Relaxed crystal structures

GaAlTe3 (Cc), relaxed in HSE06:
{"group": "Cc", "cell": {"a": 7.298, "b": 12.838, "c": 7.255, "beta": 108.34}, "sites": [["Ga", "4a", 0, 0.2497, 0], ["Al", "4a", 0.0298, 0.0864, 0.5047], ["Te", "4a", 0.3689, 0.423, 0.6207], ["Te", "4a", 0.3885, 0.2409, 0.1131], ["Te", "4a", 0.3974, 0.086, 0.6441]]}

GaAlTe2Se (Cc), relaxed in HSE06:
{"group": "Cc", "cell": {"a": 7.087, "b": 12.554, "c": 7.195, "beta": 108.05}, "sites": [["Ga", "4a", 0, 0.2535, 0], ["Al", "4a", 0.0537, 0.0889, 0.5092], ["Te", "4a", 0.3789, 0.4254, 0.6257], ["Te", "4a", 0.3951, 0.2371, 0.1127], ["Se", "4a", 0.3989, 0.0929, 0.6348]]}

GaAlTe2Se (Cc), relaxed in HSE06:
{"group": "Cc", "cell": {"a": 7.196, "b": 12.42, "c": 6.981, "beta": 107.34}, "sites": [["Ga", "4a", 0, 0.2443, 0], ["Al", "4a", 0.0272, 0.0781, 0.4876], ["Se", "4a", 0.3876, 0.4255, 0.62], ["Te", "4a", 0.3904, 0.243, 0.1045], ["Te", "4a", 0.3962, 0.0836, 0.6421]]}

GaAl2N3 (Cmc21), relaxed in HSE06:
{"group": "Cmc2_1", "cell": {"a": 9.389, "b": 5.419, "c": 5.047}, "sites": [["Ga", "4a", 0, 0.3311, 0], ["Al", "8b", 0.3322, 0.3342, -0.0005], ["N", "4a", 0, 0.3253, 0.3877], ["N", "8b", 0.3291, 0.3376, 0.3751]]}
